Relaxed structures: Fm-3m Al(100) on Cmcm ScGe2(010)

9 cells of Al(100) on 5 of ScGe2(010), with [01-1] along [10-2]; the film is strained by +2.5% and +0.1% in the plane and −1.2% along its normal. The learned potential PET-MAD placed the film on the substrate, for up to three pairs of terminations. DFT then relaxed up to 6 Å on each side of the interface, with the rest of the substrate held and the rest of the film rigid, and the same atoms of each slab alone.

The interface (Al54Ge40Sc20), relaxed in r2SCAN+rVV10:
114
Lattice="-7.5549 3.8681 0 -3.7774 -7.7362 0 0 0 38.4" pbc="T T F"
Sc -8.505 -3.868 6.925
Sc -4.727 -3.867 6.925
Sc -8.505 0.001 6.925
Sc -4.727 0.001 6.925
Sc -0.95 0.001 6.925
Ge -6.616 -5.802 7.144
Ge -2.838 -5.802 7.144
Ge -6.616 -1.934 7.144
Ge -2.838 -1.934 7.144
Ge -6.616 1.934 7.144
Ge -4.723 -5.806 8.977
Ge -8.501 -1.938 8.977
Ge -4.723 -1.938 8.977
Ge -0.946 -1.938 8.977
Ge -4.723 1.93 8.977
Sc -10.39 -3.874 9.71
Sc -6.613 -3.874 9.71
Sc -2.835 -3.874 9.71
Sc -6.613 -0.006 9.71
Sc -2.835 -0.006 9.71
Ge -6.611 -5.802 11.862
Ge -2.833 -5.802 11.862
Ge -8.499 -3.868 11.902
Ge -4.722 -3.868 11.902
Ge -6.611 -1.934 11.862
Ge -2.833 -1.934 11.862
Ge -8.499 0 11.902
Ge -4.722 0 11.902
Ge -0.944 0 11.902
Ge -6.611 1.934 11.862
Sc -4.722 -5.802 14.087
Sc -8.499 -1.934 14.087
Sc -4.722 -1.934 14.087
Sc -0.944 -1.934 14.087
Sc -4.722 1.934 14.087
Ge -10.388 -3.868 14.777
Ge -6.611 -3.868 14.777
Ge -2.833 -3.868 14.777
Ge -6.611 0 14.777
Ge -2.833 0 14.777
Ge -8.495 -3.873 16.443
Ge -4.724 -3.873 16.446
Ge -8.498 -0.002 16.438
Ge -0.947 -0.003 16.443
Ge -4.719 0.001 16.451
Sc -6.61 -5.807 17.19
Sc -2.837 -5.809 17.198
Sc -6.606 -1.938 17.195
Sc -2.835 -1.937 17.199
Sc -6.602 1.936 17.202
Ge -10.416 -3.862 19.337
Ge -2.813 -3.841 19.302
Ge -8.528 -1.955 19.315
Ge -4.713 -1.95 19.35
Ge -6.588 -0.055 19.319
Ge -8.45 1.902 19.328
Ge -4.729 -5.739 19.384
Ge -6.656 -3.873 19.372
Ge -2.763 -0.011 19.407
Ge -4.729 1.897 19.419
Al -6.687 -5.702 21.443
Al -4.171 -7.018 21.546
Al -4.22 -0.541 21.516
Al -9.217 -4.423 21.553
Al -5.455 -3.112 21.577
Al -2.947 -4.419 21.697
Al -7.969 -1.818 21.711
Al -1.694 -1.817 21.672
Al -6.734 0.762 21.66
Al -4.877 -5.057 23.476
Al -7.362 -3.818 23.473
Al -9.897 -2.503 23.497
Al -3.578 -2.439 23.498
Al -6.052 -1.202 23.5
Al -8.599 0.114 23.523
Al -2.3 0.149 23.465
Al -4.779 1.376 23.467
Al -7.313 2.694 23.496
Al -4.206 -6.989 25.392
Al -6.715 -5.703 25.417
Al -9.221 -4.42 25.395
Al -2.955 -4.414 25.373
Al -5.457 -3.131 25.387
Al -7.968 -1.847 25.374
Al -1.678 -1.812 25.384
Al -4.188 -0.533 25.4
Al -6.693 0.751 25.381
Al -4.823 -5.056 27.381
Al -7.341 -3.767 27.381
Al -9.86 -2.478 27.381
Al -3.564 -2.478 27.381
Al -6.082 -1.188 27.381
Al -8.6 0.101 27.381
Al -2.305 0.101 27.381
Al -4.823 1.39 27.381
Al -7.341 2.68 27.381
Al -4.192 -6.989 29.374
Al -6.711 -5.699 29.374
Al -9.229 -4.41 29.374
Al -2.933 -4.41 29.374
Al -5.452 -3.121 29.374
Al -7.97 -1.831 29.374
Al -1.674 -1.831 29.374
Al -4.192 -0.542 29.374
Al -6.711 0.748 29.374
Al -4.822 -5.056 31.384
Al -7.341 -3.767 31.384
Al -9.859 -2.478 31.384
Al -3.563 -2.478 31.384
Al -6.081 -1.188 31.384
Al -8.6 0.101 31.384
Al -2.304 0.101 31.384
Al -4.822 1.39 31.384
Al -7.341 2.68 31.384

The strained slab of Fm-3m Al(100) alone (Al54), relaxed in r2SCAN+rVV10:
54
Lattice="-7.5549 3.8681 0 -3.7774 -7.7362 0 0 0 23.04" pbc="T T F"
Al -4.187 -6.998 6.627
Al -6.705 -5.708 6.627
Al -9.223 -4.419 6.627
Al -2.927 -4.419 6.627
Al -5.446 -3.13 6.627
Al -7.964 -1.84 6.627
Al -1.668 -1.84 6.627
Al -4.187 -0.551 6.627
Al -6.705 0.738 6.627
Al -4.816 -5.064 8.57
Al -7.335 -3.774 8.57
Al -9.853 -2.485 8.57
Al -3.557 -2.485 8.571
Al -6.075 -1.196 8.571
Al -8.594 0.094 8.57
Al -2.298 0.094 8.57
Al -4.816 1.383 8.57
Al -7.335 2.672 8.57
Al -4.187 -6.998 10.476
Al -6.705 -5.708 10.476
Al -9.223 -4.419 10.476
Al -2.928 -4.419 10.476
Al -5.446 -3.13 10.476
Al -7.964 -1.84 10.476
Al -1.668 -1.84 10.476
Al -4.187 -0.551 10.476
Al -6.705 0.738 10.476
Al -4.816 -5.064 12.52
Al -7.335 -3.775 12.52
Al -9.853 -2.485 12.52
Al -3.557 -2.485 12.52
Al -6.076 -1.196 12.52
Al -8.594 0.094 12.52
Al -2.298 0.094 12.52
Al -4.816 1.383 12.52
Al -7.335 2.672 12.52
Al -4.186 -6.996 14.512
Al -6.704 -5.707 14.512
Al -9.223 -4.418 14.512
Al -2.927 -4.418 14.512
Al -5.445 -3.128 14.512
Al -7.963 -1.839 14.512
Al -1.668 -1.839 14.512
Al -4.186 -0.549 14.512
Al -6.704 0.74 14.512
Al -4.816 -5.064 16.523
Al -7.334 -3.775 16.523
Al -9.852 -2.485 16.523
Al -3.557 -2.485 16.523
Al -6.075 -1.196 16.523
Al -8.593 0.093 16.523
Al -2.298 0.093 16.523
Al -4.816 1.383 16.523
Al -7.334 2.672 16.523

The interface (Al54Ge40Sc20), relaxed in r2SCAN+rVV10:
114
Lattice="-7.5549 3.8681 0 -3.7774 -7.7362 0 0 0 38.4" pbc="T T F"
Ge -6.612 -5.803 6.727
Ge -2.835 -5.803 6.727
Ge -8.494 -3.859 6.735
Ge -4.716 -3.859 6.735
Ge -6.612 -1.935 6.727
Ge -2.835 -1.935 6.727
Ge -8.494 0.009 6.735
Ge -4.716 0.009 6.735
Ge -0.939 0.009 6.735
Ge -6.612 1.933 6.727
Sc -4.723 -5.803 9.003
Sc -8.501 -1.935 9.003
Sc -4.723 -1.935 9.003
Sc -0.946 -1.935 9.003
Sc -4.723 1.933 9.003
Ge -10.387 -3.868 9.59
Ge -6.61 -3.868 9.59
Ge -2.832 -3.868 9.59
Ge -6.61 0 9.59
Ge -2.832 0 9.59
Ge -8.499 -3.868 11.306
Ge -4.722 -3.868 11.306
Ge -8.499 0 11.306
Ge -4.722 0 11.306
Ge -0.944 0 11.306
Sc -6.611 -5.802 11.996
Sc -2.833 -5.802 11.996
Sc -6.611 -1.934 11.996
Sc -2.833 -1.934 11.996
Sc -6.611 1.934 11.996
Ge -4.722 -5.802 14.221
Ge -10.388 -3.868 14.181
Ge -6.611 -3.868 14.181
Ge -2.833 -3.868 14.181
Ge -8.499 -1.934 14.221
Ge -4.722 -1.934 14.221
Ge -0.944 -1.934 14.221
Ge -6.611 0 14.181
Ge -2.833 0 14.181
Ge -4.722 1.934 14.221
Sc -8.501 -3.872 16.373
Sc -4.709 -3.882 16.368
Sc -8.507 -0.007 16.388
Sc -4.712 -0.002 16.391
Sc -0.961 0.002 16.369
Ge -6.586 -1.949 16.993
Ge -6.635 1.938 16.995
Ge -6.585 -5.817 17.085
Ge -2.863 -5.801 17.086
Ge -2.833 -1.94 17.078
Ge -8.472 -1.964 18.756
Ge -4.731 -1.986 18.817
Ge -0.936 -1.905 18.821
Ge -4.749 1.947 18.765
Ge -4.726 -5.807 18.91
Sc -6.607 -0.006 19.229
Sc -6.611 -3.908 19.265
Sc -10.401 -3.841 19.266
Sc -2.734 -3.879 19.373
Sc -2.928 -0.017 19.386
Al -9.21 -2.049 21.551
Al -3.917 1.92 21.578
Al -2.806 -1.99 21.731
Al -4.172 -4.529 21.759
Al -5.258 -0.625 21.754
Al -7.91 0.501 21.778
Al -1.405 0.52 21.754
Al -6.516 3.058 21.935
Al -6.625 -3.205 21.967
Al -3.404 -6.502 23.721
Al -5.954 -5.247 23.727
Al -2.209 -3.973 23.699
Al -4.665 -2.6 23.719
Al -0.927 -1.4 23.714
Al -7.25 -1.323 23.736
Al -3.39 -0.033 23.694
Al -5.901 1.184 23.734
Al -8.467 -3.941 23.759
Al -4.069 -4.584 25.645
Al -6.566 -3.29 25.649
Al -2.795 -2.004 25.64
Al -5.308 -0.724 25.645
Al -7.84 0.583 25.645
Al -1.524 0.573 25.642
Al -6.585 3.147 25.649
Al -9.094 -2.002 25.657
Al -4.055 1.861 25.655
Al -3.426 -6.517 27.667
Al -5.945 -5.228 27.667
Al -8.463 -3.939 27.667
Al -2.167 -3.939 27.667
Al -4.685 -2.649 27.667
Al -7.204 -1.36 27.667
Al -0.908 -1.36 27.667
Al -3.426 -0.071 27.667
Al -5.945 1.219 27.667
Al -4.055 -4.582 29.659
Al -6.573 -3.292 29.659
Al -9.091 -2.003 29.659
Al -2.796 -2.003 29.659
Al -5.314 -0.714 29.659
Al -7.832 0.576 29.659
Al -1.537 0.576 29.659
Al -4.055 1.865 29.659
Al -6.573 3.155 29.659
Al -3.426 -6.518 31.67
Al -5.944 -5.228 31.67
Al -8.462 -3.939 31.67
Al -2.166 -3.939 31.67
Al -4.685 -2.649 31.67
Al -7.203 -1.36 31.67
Al -0.907 -1.36 31.67
Al -3.426 -0.071 31.67
Al -5.944 1.219 31.67
